Relaxed structures: NbSi on amorphous Al2O3

The learned potential PET-MAD made the oxide and the electrode by melting and quenching. DFT then relaxed the atoms toward forces of 0.1 eV/Å.

A periodic stack of oxide and electrode (Al58Nb38O87Si38), relaxed in r2SCAN:
221
Lattice="10.5 0 0 0 10.5 0 0 0 27.0231" pbc="T T T"
O 7.288 8.299 0.158
Al 9.689 3.224 0.474
O 1.6 5.805 0.56
O 6.696 5.546 0.738
Al 10.46 6.232 0.755
O 4.022 1.596 1.22
O 0.986 3.085 1.173
O 3.853 4.479 1.189
O 8.86 1.788 1.261
O 6.311 3.056 1.393
O 2.161 9.427 1.403
O 6.429 0.104 1.54
O 9.604 4.788 1.467
Al 4.645 10.313 1.541
Al 9.696 0.221 1.594
Al 6.993 8.887 1.841
Al 7.202 1.624 1.869
Al 4.631 3.056 1.972
Al 2.518 5.383 1.956
O 10.49 7.553 1.985
O 5.211 8.518 2.02
O 0.588 0.908 2.343
O 8.702 9.487 2.424
Al 6.724 5.751 2.505
Al 1.543 8.196 2.483
O 2.808 7.01 2.711
O 7.511 7.331 2.727
Al 1.025 2.724 2.925
Al 2.103 0.21 2.972
Al 9.303 4.592 3.222
Al 4.445 7.494 3.236
Al 9.155 7.79 3.227
O 3.866 10.429 3.187
O 1.846 4.53 3.389
O 7.575 4.454 3.384
O 5.2 5.895 3.396
O 7.322 1.718 3.584
O 5.014 3.242 3.687
O 2.152 1.789 3.899
O 9.631 6.111 3.906
O 1.303 9.323 3.867
O 10.096 3.181 3.964
Al 6.791 3.216 4.448
Al 4.553 4.614 4.78
O 4.442 8.365 4.772
Al 4.567 10.143 4.799
O 9.538 8.261 4.942
O 9.542 0.539 5.03
Al 7.698 0.72 5.074
O 6.199 10.432 5.15
Al 2.039 5.064 5.185
Al 0.11 9.61 5.234
O 3.533 6.04 5.371
Al 9.772 2.256 5.531
Al 2.542 2.043 5.591
O 3.122 3.685 5.6
Al 9.641 6.575 5.629
O 6.025 4.308 5.698
O 7.958 2.429 5.771
O 3.344 0.46 5.877
O 0.705 5.797 6.05
Al 4.368 7.365 6.241
O 0.893 2.314 6.373
O 8.322 5.895 6.44
O 0.976 9.591 6.73
Al 6.787 5.324 6.929
O 5.872 6.858 6.966
Al 2.602 9.987 7.26
O 3.789 8.628 7.356
Si 8.081 9.946 7.787
Si 0.55 6.398 7.969
Si 0.968 2.539 8.227
Nb 7.213 1.958 8.296
Si 9.014 3.684 8.373
Si 2.628 5.905 8.701
Nb 6.99 7.681 8.721
Si 9.598 1.238 8.835
Nb 10.293 8.848 8.801
Si 2.81 1.287 9.02
Si 4.504 8.504 9.028
Si 6.079 10.209 9.123
Si 4.8 2.522 9.151
Si 6.393 4.364 9.29
Nb 0.283 4.465 9.847
Si 1.867 9.703 9.772
Si 8.301 5.595 10.154
Nb 3.98 4.811 10.403
Si 0.369 6.939 10.459
Si 5.502 6.91 10.65
Nb 8.279 10.389 10.602
Nb 0.794 1.291 10.824
Si 6.264 1.541 10.786
Nb 8.5 2.917 10.886
Nb 2.986 7.755 10.872
Si 8.663 7.907 10.855
Si 2.054 3.445 11.297
Nb 5.512 9.417 11.715
Nb 4.003 1.891 11.76
Si 2.828 10.112 11.908
Nb 6.244 4.49 12.074
Nb 0.366 8.989 12.059
Nb 1.525 5.808 12.453
Nb 9.155 5.914 12.565
Si 9.558 0.855 12.721
Si 6.765 7.162 12.741
Nb 0.205 3.369 13.048
Nb 4.338 6.593 13.034
Si 3.605 4.121 13.073
Nb 6.869 1.204 13.296
Nb 8.419 8.909 13.39
Si 8.176 3.653 13.579
Si 4.278 0.279 13.912
Nb 1.523 0.863 13.869
Nb 2.598 8.481 13.982
Si 0.207 7.251 14.326
Si 5.642 3.525 14.415
Nb 5.863 8.81 14.735
Nb 6.912 5.861 14.934
Nb 3.335 2.501 15.093
Nb 2.264 5.361 15.127
Nb 9.206 1.749 15.235
Nb 0.042 9.662 15.315
Si 0.922 3.055 15.471
Nb 9.696 5.01 15.453
Si 4.119 7.138 15.618
Si 7.815 10.199 15.611
Nb 5.803 1.338 16.031
Si 7.57 3.436 16.14
Nb 3.343 9.976 16.279
Nb 8.546 7.786 16.526
Nb 1.311 7.436 16.804
Nb 1.013 1.019 17.05
Nb 5.282 4.127 17.033
Si 9.885 3.172 17.426
Si 7.683 5.418 17.512
Nb 5.902 7.213 17.518
Si 3.461 1.858 17.577
Si 9.299 10.131 17.634
Nb 1.798 4.036 17.714
Si 3.459 5.989 17.66
Nb 6.621 9.708 17.854
Si 10.026 5.84 18.122
Nb 7.885 1.766 18.231
Si 3.506 8.309 18.248
Si 5.43 1.844 18.65
O 2.021 3.856 19.876
O 3.493 8.401 19.982
Al 2.558 5.524 20.108
O 8.067 1.885 20.303
Al 8.893 4.797 20.275
O 6.722 9.713 20.34
Al 5.18 8.77 20.425
O 7.19 4.693 20.647
O 6.211 7.272 20.553
O 9.414 8.316 20.828
O 10.03 3.523 20.931
O 1.628 6.859 20.938
Al 7.721 8.282 20.93
Al 6.88 0.852 21.116
Al 5.814 5.604 21.129
O 0.417 1.244 21.225
Al 1.346 2.909 21.195
O 4.002 5.45 21.164
Al 9.319 1.9 21.61
Al 10.491 7.217 21.593
O 9.532 5.761 21.69
Al 2.918 8.047 21.694
O 4.502 9.11 22.048
O 5.491 1.164 22.128
O 2.542 1.768 22.192
O 8.302 0.477 22.276
O 1.786 9.252 22.367
Al 1.353 0.465 22.458
O 1.554 4.322 22.492
Al 10.251 4.448 22.691
O 7.39 8.338 22.703
Al 4.127 1.942 22.899
O 5.99 5.734 22.968
Al 3.09 5.121 23.06
O 3.074 6.989 23.124
O 9.755 2.768 23.178
O 4.352 3.664 23.227
O 0.086 7.393 23.456
Al 8.119 9.786 23.562
Al 5.021 9.901 23.592
Al 6.388 7.288 23.704
Al 5.883 4.228 23.936
O 0.541 0.008 24.044
O 7.199 3.068 24.002
Al 1.086 8.759 23.965
O 4.107 0.819 24.338
O 9.556 4.988 24.294
O 6.604 10.371 24.264
O 5.05 8.228 24.394
Al 8.999 3.225 24.727
Al 9.273 6.72 24.653
O 8.974 8.802 24.743
Al 7.002 1.478 24.842
O 3.061 5.426 24.876
Al 3.573 7.218 24.912
O 8.713 1.216 25.056
O 7.37 6.694 25.053
O 2.229 8.507 25.351
Al 10.359 0.742 25.569
O 5.553 4.487 25.662
O 0.069 2.631 25.93
O 3.25 2.96 26.101
Al 4.31 1.419 26.204
O 5.993 1.966 26.153
Al 3.874 4.814 26.321
O 1.6 0.709 26.357
O 8.341 3.663 26.388
O 4.532 6.705 26.422
O 9.725 7.043 26.402
Al 8.869 8.639 26.469
Al 6.325 6.842 26.58
Al 1.703 2.449 26.708
Al 2.47 9.701 26.695
O 4.156 10.166 26.788
Al 6.669 3.836 26.873
O 9.819 10.056 26.957

A periodic stack of oxide and electrode (Al58Nb38O87Si38), relaxed in r2SCAN:
221
Lattice="10.5 0 0 0 10.5 0 0 0 27.8502" pbc="T T T"
O 6.337 3.71 0.208
Al 3.038 6.029 0.304
O 9.216 4.823 0.351
O 6.625 6.197 0.4
Al 0.524 0.669 0.456
Al 5.937 1.997 0.528
O 4.172 1.558 0.65
O 3.129 4.322 0.629
O 1.919 10.032 0.874
Al 3.755 10.308 0.873
Al 2.88 2.724 1.014
Al 7.558 4.833 1.064
O 1.242 6.273 1.07
Al 1.341 8.11 1.11
Al 5.886 7.767 1.177
O 9.991 8.421 1.33
O 4.302 6.814 1.543
Al 10.316 5.482 1.603
O 5.142 9.583 1.73
O 10.396 1.342 1.958
O 6.343 1.577 2.194
O 9.033 6.298 2.549
O 8.289 9.93 2.511
O 6.859 7.811 2.617
O 2.487 2.489 2.742
O 7.554 4.185 2.666
O 0.429 4.308 2.746
O 2.219 8.069 2.703
Al 8.693 8.125 2.804
Al 6.526 10.322 2.759
Al 0.71 2.599 2.957
Al 3.542 6.817 3.177
Al 9.428 0.593 3.374
Al 6.8 2.812 3.533
O 2.927 5.225 3.722
Al 8.291 5.28 3.942
O 8.033 1.583 4.003
Al 1.413 8.694 4.127
O 5.138 3.225 4.229
Al 3.27 3.381 4.177
O 10.473 9.723 4.197
O 10.494 1.834 4.338
Al 1.121 5.24 4.364
Al 6.465 7.828 4.413
O 6.255 9.718 4.407
O 4.532 7.565 4.511
O 8.416 7.914 4.568
O 6.745 6.027 4.704
O 9.836 5.212 4.856
O 1.327 7.058 4.905
O 2.582 9.616 5.041
O 1.661 3.665 5.129
O 7.62 3.722 5.161
O 3.533 1.976 5.551
Al 8.255 2.025 5.774
Al 3.734 8.469 5.827
Al 0.644 2.398 5.874
Al 5.147 2.586 5.986
Al 10.312 10.109 6.042
O 8.797 0.381 6.233
O 6.492 1.46 6.215
Al 6.809 5.007 6.154
Al 6.351 10.155 6.163
Al 2.958 0.459 6.302
Al 8.55 7.695 6.313
O 1.138 0.79 6.475
O 4.561 9.878 6.516
O 9.672 3.058 6.628
Al 9.703 4.865 6.614
O 6.917 8.443 6.558
Al 1.11 7.239 6.741
O 10.197 8.408 6.663
O 8.237 5.93 6.867
O 5.724 3.926 7.001
O 2.619 8.039 7.139
O 0.611 5.666 7.159
Si 3.845 1.528 8.727
Nb 6.474 7.989 8.744
Si 4.27 6.583 8.91
Nb 3.345 9.443 8.945
Nb 6.172 2.807 8.968
Si 6.024 0.008 9.363
Si 8.721 8.984 9.732
Nb 3.834 3.953 9.836
Si 6.232 5.393 9.893
Si 10.225 6.116 9.936
Si 0.826 9.572 9.948
Si 1.162 4.28 10.116
Nb 9.399 1.024 10.244
Nb 1.903 1.454 10.488
Nb 8.513 4.035 10.598
Nb 2.115 6.948 10.819
Nb 4.922 8.396 10.816
Nb 8.043 6.838 11.121
Si 7.132 1.82 11.246
Nb 4.573 1.087 11.302
Si 0.082 2.861 11.71
Si 10.261 8.136 11.654
Si 2.691 9.682 11.698
Si 4.377 5.935 11.752
Nb 7.449 9.829 11.889
Nb 5.945 3.899 12.142
Nb 2.703 3.833 12.3
Nb 0.004 0.237 12.573
Nb 0.032 5.511 12.577
Si 6.337 7.444 12.897
Si 4.952 9.591 13.028
Nb 8.618 2.487 13.342
Si 2.551 6.226 13.351
Nb 6.014 1.302 13.709
Nb 2.79 0.841 13.939
Nb 7.953 5.63 13.899
Nb 1.479 8.469 13.881
Nb 9.12 8.185 14.009
Si 0.691 2.615 14.058
Si 8.19 0.069 14.257
Si 4.25 3.092 14.281
Nb 4.956 5.571 14.313
Si 6.669 3.638 14.876
Si 10.436 6.22 15.017
Si 3.812 9.109 14.981
Nb 2.117 4.386 15.141
Nb 6.397 8.628 15.174
Nb 10.468 0.455 15.32
Si 4.618 1.207 15.883
Nb 3.044 6.867 15.935
Nb 9.659 3.69 15.963
Nb 7.327 1.563 16.315
Si 8.557 9.406 16.428
Si 2.168 10.168 16.457
Si 6.097 6.317 16.595
Nb 0.467 8.309 16.638
Nb 2.208 2.24 16.766
Nb 4.721 3.964 16.955
Si 0.85 5.566 17.056
Nb 8.734 6.64 17.082
Si 7.313 4.27 17.32
Si 4.951 8.586 17.32
Nb 10.208 0.613 17.95
Nb 4.954 0.699 18.273
Si 4.386 6.311 18.305
Si 8.68 2.592 18.449
Nb 2.78 8.442 18.543
Si 9.702 4.778 18.719
Si 9.203 8.767 18.721
Si 2.318 0.545 18.808
Si 7.492 0.493 18.754
Nb 2.35 4.939 18.997
Si 0.5 7.081 18.975
Si 3.571 2.721 19.116
Si 0.702 2.77 19.115
Nb 6.242 2.833 19.283
Al 10.424 0.679 20.635
O 3.58 8.527 20.678
O 0.487 2.445 20.844
O 6.643 6.973 20.978
O 2.102 5.194 21.083
O 6.163 3.527 21.284
O 0.712 9.671 21.285
Al 5 7.721 21.376
Al 6.181 5.277 21.614
Al 0.74 6.33 21.563
Al 2.264 9.044 21.695
O 4.581 5.974 21.874
O 9.735 7.341 21.88
O 9.28 0.431 21.968
Al 7.996 7.158 22.131
Al 9.739 9.21 22.343
Al 0.616 3.273 22.426
Al 3.318 4.734 22.366
O 1.854 7.485 22.448
O 6.889 0.927 22.581
O 5.376 8.965 22.616
O 2.341 3.211 22.794
O 0.267 5.031 22.841
Al 5.908 2.388 22.882
O 7.404 5.643 22.918
O 8.056 8.706 22.947
O 2.649 10.04 23.138
Al 8.537 1.565 23.28
O 4.668 3.732 23.416
O 10.034 2.472 23.482
Al 6.924 9.916 23.508
O 4.558 1.192 23.636
O 7.362 2.989 23.791
Al 4.357 9.823 23.788
O 0.025 9.419 23.931
Al 3.343 2.39 23.996
O 3.09 5.559 24.015
Al 2.429 7.138 24.047
Al 1.386 10.476 24.324
Al 7.492 4.614 24.357
Al 0.138 5.302 24.569
O 8.243 0.44 24.723
O 3.521 8.314 24.782
O 1.889 1.54 24.876
O 0.873 6.892 24.91
O 5.835 9.723 24.944
Al 4.289 4.755 25.051
O 8.975 5.085 25.213
O 6.098 4.891 25.44
Al 0.074 8.416 25.39
O 3.437 3.284 25.611
O 0.715 4.193 25.909
O 1.437 9.547 25.896
Al 1.814 2.815 26.123
Al 8.377 1.045 26.356
Al 2.964 8.796 26.37
O 9.345 8.013 26.451
Al 9.553 4.121 26.61
O 8.951 2.581 26.676
O 4.145 5.77 26.662
Al 5.994 9.85 26.668
O 6.693 0.932 27.144
O 4.259 9.732 27.1
Al 5.712 5.164 27.152
O 9.524 0.073 27.444
O 2.486 7.698 27.585
O 1.539 2.089 27.741
O 6.983 8.801 27.766
Al 8.861 8.914 27.812

A periodic stack of oxide and electrode (Al58Nb38O87Si38), relaxed in r2SCAN:
221
Lattice="10.5 0 0 0 10.5 0 0 0 27.6601" pbc="T T T"
O 4.844 2.31 0.17
O 4.203 5.254 0.197
O 10.442 7.364 0.171
O 7.014 4.062 0.368
O 6.087 10.297 0.365
Al 6.04 8.585 0.478
O 0.651 1.631 0.706
Al 5.339 3.969 0.66
Al 0.848 3.4 0.864
O 7.741 8.072 0.856
Al 2.655 5.28 1.096
O 0.668 9.577 1.243
Al 5.897 1.223 1.251
O 4.602 8.132 1.318
Al 8.164 3.528 1.537
O 2.426 3.633 1.737
O 7.587 1.794 1.832
O 9.919 3.901 1.766
Al 0.509 7.825 1.928
O 1.913 6.613 1.953
Al 0.945 0.571 2.148
O 5.048 3.977 2.438
O 9.503 6.882 2.605
O 4.884 1.365 2.714
Al 7.915 7.711 2.69
O 2.47 1.042 2.822
Al 3.539 2.744 2.832
O 6.34 6.792 2.775
O 7.913 4.56 2.942
Al 4.751 7.627 2.948
Al 8.333 0.716 3.029
O 7.844 9.515 3.142
O 10.096 0.718 3.248
Al 6.238 5.064 3.246
Al 9.628 5.174 3.31
Al 3.845 0.236 3.618
O 3.881 6.269 3.688
O 1.077 8.159 3.726
Al 2.079 6.567 3.788
O 4.338 9.077 3.932
O 0.781 5.312 4.044
O 2.934 3.252 4.46
O 8.172 1.192 4.729
O 7.881 7.577 4.683
O 6.38 5.111 4.96
Al 7.787 9.288 4.966
Al 10.048 0.849 5.096
O 3.802 0.782 5.267
O 10.426 2.565 5.311
O 9.184 5.138 5.281
Al 0.428 8.776 5.302
O 1.179 10.412 5.46
Al 1.531 3.214 5.639
Al 4.093 6.043 5.624
Al 7.709 6.133 5.612
O 2.355 6.423 5.604
O 6.351 10.085 5.566
O 5.688 2.488 5.719
Al 4.844 9.115 5.75
O 9.362 9.713 5.666
Al 3.986 2.651 5.826
Al 0.617 5.945 5.83
O 5.108 7.412 5.915
Al 6.975 1.357 6.064
O 0.006 7.466 6.318
O 4.404 4.46 6.43
Al 9.422 3.678 6.47
Al 6.234 4.09 6.47
Al 2.536 0.387 6.554
O 7.775 2.982 6.704
O 0.779 4.433 6.723
O 2.501 2.216 6.769
O 3.682 9.546 7.064
O 7.297 5.505 7.19
Si 10.154 1.671 8.242
Nb 9.219 9.854 8.153
Si 6.879 8.523 8.309
Si 6.411 0.506 8.471
Nb 0.236 4.053 8.895
Nb 4.556 9.428 8.925
Si 1.196 10.349 8.852
Nb 7.799 2.459 9.12
Nb 8.031 5.383 9.067
Si 5.769 4.168 9.668
Si 8.701 7.811 9.653
Si 1.85 5.933 9.754
Nb 5.98 7.016 10.293
Si 3.376 7.569 10.421
Si 10.14 6.122 10.515
Si 2.598 2.442 10.567
Nb 7.559 9.915 10.565
Nb 0.619 8.579 10.671
Nb 10.434 1.245 10.803
Nb 5.22 1.631 10.813
Nb 2.891 10.355 10.8
Si 9.193 3.587 10.911
Nb 3.94 4.955 11.357
Si 7.918 1.67 11.627
Nb 1.055 4.155 11.723
Si 5.306 9.585 11.756
Nb 6.855 4.115 12.075
Nb 8.272 7.386 12.161
Si 9.44 5.228 12.664
Si 5.905 6.487 12.755
Si 1.323 9.938 12.79
Nb 9.071 10.089 12.888
Nb 3.478 7.885 13.016
Nb 2.018 2.098 13.206
Si 4.666 2.878 13.364
Si 2.516 5.514 13.364
Nb 9.303 2.74 13.551
Nb 0.44 7.458 13.602
Nb 3.884 0.151 13.677
Nb 6.578 1.039 13.709
Nb 6.332 8.574 14.243
Nb 0.49 4.606 14.615
Nb 8.032 5.811 14.586
Si 6.965 3.485 14.651
Nb 4.916 5.214 14.673
Si 8.874 8.281 14.889
Si 2.253 8.955 15.086
Nb 0.012 10.469 15.051
Si 2.889 3.574 15.317
Si 4.397 7.675 15.649
Si 8.569 1.706 15.748
Si 0.532 2.359 15.65
Nb 2.247 6.357 15.792
Si 5.214 10.466 15.84
Si 10.165 6.33 16.219
Nb 2.7 0.89 16.295
Nb 7.763 9.98 16.465
Nb 5.939 2.314 16.592
Nb 8.787 4.086 16.825
Si 6.39 5.115 16.823
Nb 0.481 8.632 17.029
Nb 8.049 7.217 17.264
Si 4.052 5.542 17.53
Si 5.792 8.559 17.48
Nb 1.322 3.861 17.591
Si 3.863 3.077 17.698
Nb 10.354 1.064 17.862
Si 7.869 1.738 18.095
Nb 3.39 8.039 18.178
Nb 4.691 0.408 18.346
Si 1.417 6.442 18.261
Si 2.051 10.11 18.507
Si 9.064 9.366 18.585
Si 2.349 1.829 18.888
Si 9.767 5.657 18.959
Si 9.658 3.209 19.105
O 3.72 7.776 20.373
O 5.348 10.475 20.532
O 9.145 3.046 20.832
O 2.208 4.987 20.907
Al 2.49 6.662 20.998
Al 4.286 9.215 21.206
O 6.262 2.774 21.347
O 0.888 7.51 21.289
O 7.71 5.598 21.439
Al 9.258 6.691 21.374
Al 6.393 0.97 21.537
O 1.088 2.257 21.537
Al 7.734 3.815 21.486
O 2.713 10.054 21.558
Al 1.139 9.21 21.684
O 10.428 10.472 21.659
O 8.553 8.224 21.807
O 8.108 0.789 21.868
Al 9.894 1.72 21.851
O 3.487 2.585 21.942
Al 2.01 3.699 21.939
Al 2.401 1.183 22.103
Al 4.924 3.478 22.306
O 5.03 5.199 22.317
Al 8.91 9.777 22.354
Al 6.625 5.621 22.847
O 4.825 8.682 22.82
O 2.728 6.788 22.892
O 9.915 6.233 23.077
O 5.685 0.727 23.159
O 7.502 3.997 23.303
Al 1.029 7.073 23.389
O 0.993 8.833 23.423
O 9.958 2.433 23.548
O 1.823 0.898 23.758
O 1.947 3.825 23.754
Al 4.246 7.139 23.751
O 6.179 6.79 24.044
O 4.915 3.256 24.147
O 9.296 10.106 24.081
Al 5.12 9.808 24.26
Al 8.611 3.143 24.449
Al 5.846 1.819 24.548
Al 0.579 10.197 24.505
Al 1.146 2.346 24.61
Al 3.408 4.049 24.801
Al 9.561 5.982 24.833
O 6.795 9.431 25.003
O 7.563 1.756 25.095
O 3.932 5.744 25.122
O 0.737 6.502 25.14
O 3.964 8.603 25.099
Al 6.895 7.693 25.331
Al 8.212 0.035 25.401
O 4.783 0.751 25.441
O 9.239 4.408 25.421
O 0.324 1.204 25.724
O 8.554 7.261 25.735
O 2.747 2.77 25.879
O 1.046 9.288 25.981
Al 2.745 9.035 26.35
Al 3.714 1.468 26.657
Al 4.268 6.584 26.668
O 5.815 7.448 26.709
Al 1.113 6.534 26.834
O 9.099 9.94 26.835
O 2.695 7.354 27.015
Al 0.608 0.144 27.187
O 2.741 0.115 27.178
Al 9.014 8.213 27.278
O 1.351 4.903 27.548

A periodic stack of oxide and electrode (Al58Nb38O87Si38), relaxed in r2SCAN:
221
Lattice="10.5 0 0 0 10.5 0 0 0 28.1877" pbc="T T T"
Al 3.558 1.502 0.198
O 4.429 3.041 0.21
O 5.529 7.734 0.348
O 4.924 0.171 0.517
Al 9.061 5.624 0.527
Al 1.873 5.806 0.503
O 8.474 3.899 0.748
Al 4.29 9.032 0.661
Al 9.734 9.926 0.65
Al 6.059 3.379 0.755
O 1.105 9.976 0.791
Al 6.649 0.17 0.903
O 6.998 1.894 0.901
O 9.693 1.146 0.97
O 0.204 5.364 1.023
O 8.014 6.795 1.244
O 2.052 7.432 1.222
Al 1.071 1.19 1.437
Al 6.295 6.588 1.538
O 5.562 4.955 1.615
Al 8.666 2.36 1.732
O 2.88 1.505 1.996
O 2.35 4.786 2.028
O 9.463 8.939 2.043
O 3.881 9.082 2.377
O 6.697 9.694 2.436
O 0.311 2.694 2.48
Al 0.652 4.44 2.556
Al 3.999 4.921 2.588
Al 2.752 7.785 2.83
Al 7.95 8.306 2.759
O 7.872 2.393 3.249
O 6.57 7.179 3.184
O 0.642 0.243 3.315
O 3.997 6.544 3.273
Al 3.555 2.059 3.515
Al 10.488 9.107 3.474
Al 5.19 9.763 3.508
O 5.026 1.043 3.76
O 4.382 3.674 3.765
O 10.287 4.839 3.965
O 1.398 8.049 3.964
Al 0.565 1.816 4.069
O 8.986 8.323 4.228
Al 6.713 1.658 4.291
Al 5.325 7.072 4.458
O 2.144 2.539 4.563
O 4.939 8.686 4.811
O 7.381 0.293 5.083
O 2.22 5.647 5.325
O 10.061 1.675 5.432
O 6.331 2.86 5.547
Al 5.035 4.042 5.452
O 5.669 5.707 5.544
Al 1.424 7.141 5.611
Al 9.908 4.992 5.65
Al 2.159 3.982 5.81
Al 8.967 7.986 5.95
Al 8.761 0.613 6.003
O 10.219 6.72 6.012
O 8.294 4.721 6.356
O 9.637 9.59 6.351
O 3.727 3.703 6.546
O 0.528 3.837 6.537
O 7.487 7.48 6.669
O 1.735 8.36 6.841
Al 7.434 3.227 6.9
Al 6.887 5.832 6.997
O 8.549 1.939 7.255
Al 10.394 2.29 7.255
Al 0.592 9.593 7.39
O 0.859 0.817 7.532
O 6.285 4.242 7.791
Nb 4.175 4.203 8.68
Nb 7.148 7.98 8.831
Si 4.648 6.884 9.014
Nb 2.237 8.11 9.044
Si 9.8 8.435 9.332
Si 2.164 5.61 9.442
Si 5.146 1.685 9.558
Si 6.954 0.052 9.651
Nb 1.197 0.507 9.651
Si 2.248 2.898 9.707
Si 10.323 2.751 9.858
Nb 6.412 5.147 9.928
Si 8.772 6.297 9.999
Nb 4.653 9.297 10.209
Si 3.344 1.007 10.98
Nb 0.617 7.065 11.078
Si 6.061 7.311 11.123
Nb 8.749 1.233 11.299
Nb 8.033 8.88 11.432
Si 6.901 3.091 11.499
Nb 4.146 3.431 11.485
Nb 3.691 6.433 11.48
Si 10.471 9.752 11.533
Nb 9.289 4.224 11.662
Si 1.6 4.776 11.799
Nb 2.436 9.363 12.034
Nb 5.868 0.813 12.127
Nb 1.261 2.221 12.186
Si 9.008 6.578 12.466
Nb 6.234 5.288 12.833
Nb 5.253 8.88 13.294
Si 10.102 0.697 13.578
Nb 3.468 1.15 13.622
Si 5.397 2.989 13.737
Si 2.736 7.301 13.665
Si 7.389 7.587 13.716
Si 7.682 10.242 13.72
Nb 8.015 2.531 13.909
Si 0.227 3.951 13.942
Nb 10.069 8.531 13.905
Nb 3.022 4.541 14.115
Si 2.37 9.555 14.606
Si 0.678 6.269 14.653
Nb 8.624 5.458 14.776
Nb 5.224 6.624 14.992
Nb 5.833 0.89 15.321
Nb 1.144 1.874 15.361
Si 3.702 2.615 15.659
Nb 8.953 0.508 15.967
Si 9.436 3.138 16.03
Nb 7.251 8.664 15.984
Si 4.706 9.059 16.006
Nb 5.886 4.148 16.173
Si 0.62 9.626 16.234
Nb 2.335 7.527 16.399
Nb 1.047 4.537 16.53
Si 3.562 5.222 16.647
Nb 9.757 7.463 16.729
Nb 2.954 0.281 16.831
Si 7.389 6.264 16.933
Si 7.387 2.233 17.004
Si 4.727 2.034 17.708
Nb 5.056 7.011 17.762
Si 2.204 2.599 17.889
Si 0.41 0.866 17.955
Nb 6.169 10.439 17.976
Nb 8.747 4.468 18.143
Si 8.691 9.397 18.161
Si 0.639 6.166 18.418
Si 3.669 9.038 18.57
Si 6.413 5.147 18.77
Nb 0.987 8.823 18.758
Nb 4.115 4.185 18.967
Si 2.815 6.867 19.015
Nb 8.627 1.229 19.123
Si 6.534 2.791 19.322
O 8.677 5.807 20.246
Al 9.814 4.483 20.719
Al 9.674 7.13 20.797
O 0.31 8.513 20.868
O 3.55 4.028 21.045
O 8.952 0.753 21.288
O 0.337 3.042 21.251
O 0.352 5.81 21.48
O 2.39 1.276 21.635
Al 2.124 2.971 21.578
O 6.206 5.887 21.832
O 8.358 8.092 21.87
Al 4.645 5.022 22.045
Al 9.475 2.247 22.057
O 8.534 3.774 22.056
Al 8.784 9.8 22.302
Al 1.087 8.7 22.417
Al 1.78 5.8 22.562
O 3.556 6.362 22.585
Al 6.961 7.277 22.649
O 2.743 9.241 22.563
Al 7.216 4.681 22.728
Al 3.165 0.545 22.96
O 1.938 4.088 23.014
O 5.666 3.862 23.176
O 10.344 9.668 23.243
O 5.674 8.3 23.306
Al 3.846 8.027 23.376
O 1.206 7.226 23.458
O 7.596 10.258 23.558
O 9.491 2.016 23.811
O 3.502 2.146 23.8
O 7.687 6.056 23.858
O 4.269 10.281 24.14
Al 5.995 9.919 24.317
Al 5.103 2.621 24.402
Al 2.615 3.668 24.629
Al 8.169 1.192 24.81
O 6.384 1.473 24.83
O 10.085 5.102 24.858
Al 10.11 3.305 24.959
Al 10.399 9.471 25.002
O 2.299 5.438 25.084
Al 0.801 6.475 25.127
O 3.35 8.012 25.09
O 9.912 7.705 25.201
O 1.245 2.734 25.414
Al 8.674 6.36 25.356
O 4.201 3.646 25.555
O 1.353 10.229 25.63
O 8.969 10.304 25.692
Al 3.707 9.686 25.887
O 8.733 2.724 25.99
O 5.56 9.26 26.006
Al 3.176 6.557 26.206
O 7.57 7.597 26.234
O 4.975 6.22 26.281
Al 1.78 1.295 26.377
O 3.494 0.868 26.594
Al 5.879 7.646 26.697
Al 8.52 8.963 26.797
O 1.447 6.969 26.886
Al 4.625 4.46 27.043
O 8.759 5.447 26.963
Al 8.083 3.822 27.15
O 6.383 4.078 27.318
O 3.188 8.855 27.496
O 10.094 8.711 27.559
O 3.204 5.351 27.671
O 1.725 1.856 28.043
Al 1.419 8.521 27.973
O 7.889 9.84 28.176
